Relaxed structures: Fm-3m Li2S(110) on R-3m RbErS2(10-14)

3 cells of Li2S(110) on 2 of RbErS2(10-14), with [1-10] along [1-210]; the film is strained by +4.8% and −0.1% in the plane and −0.9% along its normal. The learned potential PET-MAD placed the film on the substrate, for up to three pairs of terminations. DFT then relaxed up to 6 Å on each side of the interface, with the rest of the substrate held and the rest of the film rigid, and the same atoms of each slab alone.

The interface (14 Er, 54 Li, 14 Rb and 55 S atoms), relaxed in r2SCAN+rVV10:
137
Lattice="3.9993 0 0 0 17.8001 0 0 0 50.4" pbc="T T F"
S 2.002 0.622 7.012
Rb 0.006 6.866 6.963
S 2.002 9.522 7.012
Rb 0.006 15.766 6.963
S 2.001 4.267 7.442
S 2.001 13.167 7.442
Er 0 2.354 7.455
Er 0 11.254 7.455
S 0.001 2.446 10.101
S 0.001 11.346 10.101
Er 1.999 4.362 10.206
Rb 2.002 8.732 10.195
Er 1.999 13.262 10.206
Rb 2.002 17.632 10.195
S 0 6.201 10.416
S 0 15.101 10.416
S 2 4.314 12.993
S 2 13.214 12.993
Rb 0 1.712 13.222
Er 0 6.162 13.222
Rb 0 10.612 13.222
Er 0 15.062 13.222
S 2 8.009 13.451
S 2 16.91 13.451
S 0 6.111 15.954
S 0 15.011 15.954
Rb 2 3.509 16.183
Er 2 7.959 16.183
Rb 2 12.409 16.183
Er 2 16.859 16.183
S 0 0.906 16.412
S 0 9.807 16.412
S 2 7.908 18.914
S 2 16.808 18.914
Er 0 0.856 19.143
Rb 0 5.306 19.143
Er 0 9.756 19.143
Rb 0 14.206 19.143
S 2 2.704 19.372
S 2 11.604 19.372
S 0.002 0.833 21.892
S 0.003 9.707 21.863
Rb 2.002 7.133 21.972
Er 2.003 11.527 22.091
Er 2.003 2.692 22.154
Rb 2.003 15.982 22.203
S 0.004 4.49 22.31
S 0.004 13.398 22.373
S 2.006 11.392 24.777
Rb 0.009 0.007 24.947
Er 0.006 4.759 25.03
S 2.006 6.535 24.97
S 2.006 2.833 25.125
Er 0.006 13.217 25.095
Rb 0.006 8.977 25.242
S 2.006 14.988 25.598
Li 2.007 10.96 27.316
Li 2.007 6.784 27.351
Li 2.007 4.094 27.711
S 0.007 5.451 27.72
S 0.007 12.211 27.683
Li 2.007 13.663 27.723
Li 2.008 16.381 27.723
Li 2.008 1.324 27.789
S 0.009 0 27.943
S 2.008 8.863 29.199
Li 0.008 7.334 29.425
Li 0.008 10.378 29.423
Li 0.008 13.452 29.739
Li 0.009 1.423 29.792
S 2.008 2.858 29.751
Li 0.009 4.271 29.759
S 2.008 14.877 29.759
Li 0.009 16.328 29.77
Li 2.009 7.401 31.541
Li 2.008 10.345 31.54
S 0.009 5.948 31.593
S 0.009 11.791 31.586
Li 2.009 13.304 31.65
Li 2.009 1.413 31.706
Li 2.009 4.443 31.652
Li 2.009 16.322 31.703
S 0.009 17.77 31.748
Li 0.009 1.454 33.627
S 2.009 2.938 33.627
Li 0.009 4.421 33.627
Li 0.009 7.388 33.627
S 2.009 8.871 33.627
Li 0.009 10.354 33.627
Li 0.009 13.321 33.627
S 2.009 14.804 33.627
Li 0.009 16.288 33.627
Li 2.009 1.454 35.61
Li 2.009 4.421 35.61
S 0.009 5.904 35.61
Li 2.009 7.388 35.61
Li 2.009 10.354 35.61
S 0.009 11.838 35.61
Li 2.009 13.321 35.61
Li 2.009 16.288 35.61
S 0.009 17.771 35.61
Li 0.009 1.454 37.593
S 2.009 2.938 37.593
Li 0.009 4.421 37.593
Li 0.009 7.388 37.593
S 2.009 8.871 37.593
Li 0.009 10.354 37.593
Li 0.009 13.321 37.593
S 2.009 14.804 37.593
Li 0.009 16.288 37.593
S 0.01 5.904 39.541
S 0.01 11.838 39.541
S 0.01 17.771 39.541
Li 2.01 1.45 39.565
Li 2.01 4.426 39.566
Li 2.01 7.383 39.565
Li 2.01 10.359 39.566
Li 2.01 13.317 39.565
Li 2.01 16.293 39.566
Li 0.011 1.442 41.531
Li 0.008 4.433 41.531
Li 0.011 7.376 41.531
Li 0.008 10.366 41.531
Li 0.011 13.309 41.531
Li 0.008 16.299 41.531
S 2.01 2.938 41.595
S 2.01 8.871 41.595
S 2.01 14.805 41.595
Li 2.01 1.273 43.418
Li 2.011 4.603 43.419
Li 2.01 7.206 43.418
Li 2.011 10.536 43.419
Li 2.01 13.139 43.418
Li 2.011 16.47 43.419
S 0.013 5.904 43.459
S 0.013 11.837 43.459
S 0.013 17.77 43.459

The strained slab of Fm-3m Li2S(110) alone (54 Li and 27 S atoms), relaxed in r2SCAN+rVV10:
81
Lattice="3.9993 0 0 0 17.8001 0 0 0 28.8" pbc="T T F"
S 0.012 5.963 6.541
S 0.013 11.817 6.54
S 0.012 17.788 6.55
Li 2.012 1.285 6.582
Li 2.012 4.654 6.581
Li 2.011 7.264 6.573
Li 2.013 10.514 6.571
Li 2.013 13.125 6.58
Li 2.012 16.493 6.582
S 2.011 2.964 8.388
Li 0.012 4.454 8.449
S 2.011 8.89 8.412
Li 0.012 13.325 8.449
S 2.012 14.814 8.388
Li 0.012 1.471 8.453
Li 0.011 7.402 8.464
Li 0.012 10.377 8.464
Li 0.012 16.307 8.454
Li 2.011 1.467 10.425
Li 2.011 4.444 10.429
Li 2.011 7.397 10.433
Li 2.011 10.381 10.433
Li 2.011 13.334 10.429
Li 2.011 16.311 10.425
S 0.011 17.789 10.448
S 0.011 5.92 10.453
S 0.011 11.859 10.453
Li 0.01 1.472 12.414
S 2.01 2.955 12.414
Li 0.01 4.439 12.414
Li 0.01 7.405 12.414
S 2.01 8.889 12.414
Li 0.01 10.372 12.414
Li 0.01 13.339 12.414
S 2.01 14.822 12.414
Li 0.01 16.305 12.414
Li 2.01 1.472 14.397
Li 2.01 4.439 14.397
S 0.01 5.922 14.397
Li 2.01 7.405 14.397
Li 2.01 10.372 14.397
S 0.01 11.856 14.397
Li 2.01 13.339 14.397
Li 2.01 16.305 14.397
S 0.01 17.789 14.397
Li 0.01 1.472 16.38
S 2.01 2.955 16.38
Li 0.01 4.439 16.38
Li 0.01 7.405 16.38
S 2.01 8.889 16.38
Li 0.01 10.372 16.38
Li 0.01 13.339 16.38
S 2.01 14.822 16.38
Li 0.01 16.305 16.38
S 0.011 5.922 18.328
S 0.011 11.856 18.328
S 0.011 17.789 18.328
Li 2.011 1.468 18.352
Li 2.011 4.444 18.353
Li 2.011 7.401 18.352
Li 2.011 10.377 18.353
Li 2.011 13.335 18.352
Li 2.011 16.311 18.353
Li 0.012 1.46 20.318
Li 0.009 4.45 20.318
Li 0.012 7.394 20.318
Li 0.009 10.384 20.318
Li 0.012 13.327 20.318
Li 0.009 16.317 20.318
S 2.011 2.956 20.382
S 2.011 8.889 20.382
S 2.011 14.822 20.382
Li 2.012 1.29 22.206
Li 2.013 4.621 22.206
S 0.014 5.921 22.247
Li 2.012 7.224 22.206
Li 2.013 10.554 22.206
S 0.014 11.855 22.247
Li 2.012 13.157 22.206
Li 2.013 16.488 22.206
S 0.014 17.788 22.247
